Relaxed surfaces of In2AsSb (P3m1)

Miller indices refer to the conventional cell with roughly a = 4.4 Å, c = 7.3 Å. A slab's termination, or an adsorbate's site, needn't be the most stable one. Unless it was free, the lattice is the bulk crystal's, which may come from another functional.

A (10-10) slab (4 As, 8 In and 4 Sb atoms), relaxed in r2SCAN+rVV10 with the first 8 atoms held:
16
Lattice="4.4441 0 0 0 7.3309 0 0 0 27.1692" pbc="T T F"
In 0 0.003 11.019
As 0 2.646 11.019
In 2.222 3.456 12.302
Sb 2.222 6.284 12.302
In 2.222 0.003 14.867
As 2.222 2.646 14.867
In 0 3.456 16.15
Sb 0 6.284 16.15
As 2.222 2.893 7.056
In 2.222 0.44 7.697
Sb 0 6.276 8.367
In 0 3.391 8.452
As 0 2.572 18.67
In 0 7.155 18.84
In 2.222 3.912 19.325
Sb 2.222 6.437 20.433

A (11-20) slab (7 As, 14 In and 7 Sb atoms), relaxed in r2SCAN+rVV10:
28
Lattice="7.3309 0 0 0 7.6975 0 0 0 27.6724" pbc="T T F"
Sb 6.313 2.344 6.706
As 2.683 5.199 7.171
In 0.185 4.668 7.614
In 3.804 2.93 7.811
In 7.273 1.372 9.19
Sb 6.23 6.462 9.31
In 3.377 6.386 9.43
As 2.592 1.269 9.483
Sb 6.241 2.575 11.533
In 7.26 5.179 11.588
In 3.399 2.592 11.672
As 2.579 5.146 11.658
As 2.575 1.291 13.836
In 7.257 1.345 13.836
In 3.396 6.435 13.836
Sb 6.224 6.453 13.836
In 3.399 2.592 16.001
As 2.579 5.146 16.014
Sb 6.241 2.575 16.139
In 7.26 5.179 16.085
As 2.592 1.269 18.189
In 3.377 6.386 18.243
Sb 6.23 6.462 18.362
In 7.273 1.372 18.482
In 3.804 2.93 19.862
In 0.185 4.668 20.059
As 2.683 5.199 20.501
Sb 6.313 2.344 20.966

A (01-13) slab (14 As, 28 In and 14 Sb atoms), relaxed in r2SCAN+rVV10 with the first 24 atoms held:
56
Lattice="8.8883 0 0 -2.2221 13.6769 0 0 0 27.2061" pbc="T T F"
Sb 0 12.032 11.296
Sb 4.444 12.032 11.296
As 0 5.751 11.616
As 4.444 5.751 11.616
In 2.222 7.268 11.62
In 6.666 7.268 11.62
In 2.222 1.085 11.784
In 6.666 1.085 11.784
Sb 0 1.605 13.359
Sb 4.444 1.605 13.359
As 2.222 9 13.679
As 6.666 9 13.679
In 0 10.517 13.683
In 4.444 10.517 13.683
In 0 4.334 13.847
In 4.444 4.334 13.847
Sb 2.222 4.854 15.422
Sb 6.666 4.854 15.422
In 0 0.089 15.746
In 4.444 0.089 15.746
As 0 12.249 15.742
As 4.444 12.249 15.742
In 2.222 7.583 15.91
In 6.666 7.583 15.91
Sb -0.773 5.135 6.868
Sb 5.221 5.135 6.87
As 6.683 13.009 7.337
As 2.205 12.962 7.363
In 6.656 0.506 8.08
In 2.233 0.571 8.098
In -0.123 7.505 8.125
In 4.571 7.505 8.126
Sb 2.223 8.674 9.082
Sb 6.669 8.899 9.256
In -0.068 4.117 9.478
In 4.517 4.119 9.482
As 2.226 2.714 9.609
In 2.221 11.558 9.624
In 6.667 11.713 9.638
As 6.667 2.577 9.674
Sb 0.001 8.207 17.475
Sb 4.443 8.272 17.467
As -0.006 1.808 17.768
As 4.448 1.811 17.764
In 2.219 3.296 17.778
In 6.666 3.301 17.832
In 0.001 10.959 18.164
In 4.444 11.098 18.161
In 0.008 5.978 19.208
In 4.435 6.023 19.156
In 0.807 0.096 19.6
In 3.642 0.101 19.596
Sb 2.261 11.181 19.905
Sb 6.628 11.177 19.903
As 2.238 4.779 19.977
As 6.65 4.809 19.995

A (11-21) slab (7 As, 14 In and 7 Sb atoms), relaxed in r2SCAN+rVV10 with the first 12 atoms held:
28
Lattice="7.6975 0 0 3.8487 7.6603 0 0 0 28.921" pbc="T T F"
In 6.415 6.374 11.423
As 2.566 1.243 12.19
In 5.132 2.019 12.425
Sb 5.132 4.724 13.245
In 10.263 5.73 13.55
As 6.415 0.599 14.316
In 1.283 1.374 14.551
Sb 8.98 4.08 15.371
In 6.415 5.085 15.676
As 6.415 7.614 16.443
In 5.132 0.729 16.678
Sb 5.132 3.435 17.498
As 2.657 2.527 7.925
In 3.695 0.108 8.074
Sb 5.172 6.245 8.759
In 4.863 3.487 8.883
In 10.157 7.124 9.115
As 6.551 1.92 10.144
In 1.429 2.685 10.282
Sb 9.038 5.411 11.054
In 2.472 4.333 17.916
As 10.233 6.949 18.532
In 1.261 0.074 18.85
Sb 1.404 2.721 19.96
In 6.066 3.824 20.123
In 8.31 7.625 20.249
As 6.154 6.323 20.847
Sb 3.907 2.427 21.537
